Relaxed surfaces of NbAl2Rh3 (P-3m1)

Miller indices refer to the conventional cell with roughly a = 4.3 Å, c = 5.3 Å. A slab's termination, or an adsorbate's site, needn't be the most stable one. Unless it was free, the lattice is the bulk crystal's, which may come from another functional.

A (11-20) slab (8 Al, 4 Nb and 12 Rh atoms), relaxed in r2SCAN:
24
Lattice="5.3339 0 0 0 7.4866 0 0 0 21.2636" pbc="T T F"
Nb 0 0 7.316
Al 3.549 2.475 7.326
Al 1.785 5.011 7.326
Rh 0.907 2.481 7.52
Rh 4.427 5.006 7.52
Rh 2.667 0 7.579
Nb 0 3.743 9.475
Rh 4.461 1.216 9.555
Al 1.801 1.264 9.555
Rh 2.667 3.743 9.605
Al 3.533 6.223 9.555
Rh 0.873 6.27 9.555
Rh 2.667 0 11.658
Rh 0.873 2.527 11.708
Al 3.533 2.479 11.708
Al 1.801 5.007 11.708
Rh 4.461 4.96 11.708
Nb 0 0 11.788
Rh 4.427 1.263 13.744
Rh 2.667 3.743 13.685
Rh 0.907 6.224 13.744
Al 1.785 1.268 13.938
Nb 0 3.743 13.947
Al 3.549 6.218 13.938

A (11-20) slab with S added as an adsorbate (8 Al, 4 Nb, 12 Rh and 1 S atoms), relaxed in r2SCAN with the first 12 atoms held:
25
Lattice="5.3339 0 0 0 7.4866 0 0 0 21.2636" pbc="T T F"
Nb 0 0 6.066
Al 3.549 2.475 6.076
Al 1.785 5.011 6.076
Rh 2.667 0 6.328
Rh 0.907 2.481 6.27
Rh 4.427 5.006 6.27
Nb 0 3.743 8.225
Rh 4.461 1.217 8.306
Al 1.801 1.264 8.305
Al 3.533 6.223 8.305
Rh 0.873 6.27 8.306
Rh 2.667 3.743 8.356
Al 1.797 4.997 10.432
Rh 2.668 7.471 10.401
Nb 0.005 0.009 10.51
Rh 0.89 2.537 10.47
Al 3.53 2.494 10.459
Rh 4.47 4.98 10.472
Rh 4.416 1.233 12.48
Rh 2.684 3.851 12.5
Rh 1.009 6.196 12.497
Al 1.801 1.223 12.608
Al 3.6 6.29 12.624
Nb 5.24 3.662 12.752
S 1.332 4.581 14.35

A (11-20) slab with S added as an adsorbate (8 Al, 4 Nb, 12 Rh and 1 S atoms), relaxed in r2SCAN with the first 12 atoms held:
25
Lattice="5.3339 0 0 0 7.4866 0 0 0 21.2636" pbc="T T F"
Nb 0 0 6.066
Al 3.549 2.475 6.076
Al 1.785 5.011 6.076
Rh 2.667 0 6.328
Rh 0.907 2.481 6.27
Rh 4.427 5.006 6.27
Nb 0 3.743 8.225
Rh 4.461 1.217 8.306
Al 1.801 1.264 8.305
Al 3.533 6.223 8.305
Rh 0.873 6.27 8.306
Rh 2.667 3.743 8.356
Rh 0.886 2.499 10.418
Rh 2.671 7.47 10.392
Al 3.52 2.498 10.464
Rh 4.452 4.935 10.493
Al 1.791 4.985 10.46
Nb 5.326 7.475 10.521
Rh 4.401 1.289 12.457
Rh 2.445 3.673 12.495
Rh 0.939 6.261 12.46
Al 1.74 1.23 12.65
Al 3.56 6.298 12.708
Nb 5.273 3.715 12.787
S 3.692 4.58 14.356

A (11-20) slab (8 Al, 4 Nb and 12 Rh atoms), relaxed in HSE06+D4 with the first 12 atoms held:
24
Lattice="5.3339 0 0 0 7.4866 0 0 0 21.2636" pbc="T T F"
Nb 0 0 6.066
Al 3.549 2.475 6.076
Al 1.785 5.011 6.076
Rh 2.667 0 6.328
Rh 0.907 2.481 6.27
Rh 4.427 5.006 6.27
Nb 0 3.743 8.225
Rh 4.461 1.217 8.306
Al 1.801 1.264 8.305
Al 3.533 6.223 8.305
Rh 0.873 6.27 8.306
Rh 2.667 3.743 8.356
Rh 2.667 0 10.359
Rh 0.868 2.525 10.396
Al 3.537 2.479 10.401
Al 1.797 5.008 10.401
Rh 4.466 4.961 10.396
Nb 0 0 10.492
Rh 2.667 3.743 12.337
Rh 4.432 1.274 12.394
Rh 0.902 6.213 12.394
Al 1.78 1.28 12.599
Nb 0 3.743 12.619
Al 3.554 6.207 12.599

A (11-20) slab with S added as an adsorbate (8 Al, 4 Nb, 12 Rh and 1 S atoms), relaxed in HSE06+D4 with the first 12 atoms held:
25
Lattice="5.3339 0 0 0 7.4866 0 0 0 21.2636" pbc="T T F"
Nb 0 0 6.066
Al 3.549 2.475 6.076
Al 1.785 5.011 6.076
Rh 2.667 0 6.328
Rh 0.907 2.481 6.27
Rh 4.427 5.006 6.27
Nb 0 3.743 8.225
Rh 4.461 1.217 8.306
Al 1.801 1.264 8.305
Al 3.533 6.223 8.305
Rh 0.873 6.27 8.306
Rh 2.667 3.743 8.356
Rh 2.671 7.471 10.35
Rh 0.879 2.535 10.411
Al 3.53 2.495 10.406
Al 1.792 4.996 10.373
Rh 4.476 4.981 10.412
Nb 0.008 0.005 10.473
Rh 4.411 1.24 12.382
Rh 2.69 3.861 12.396
Rh 1.023 6.181 12.4
Al 1.796 1.224 12.529
Al 3.603 6.287 12.55
Nb 5.237 3.665 12.661
S 1.342 4.564 14.224
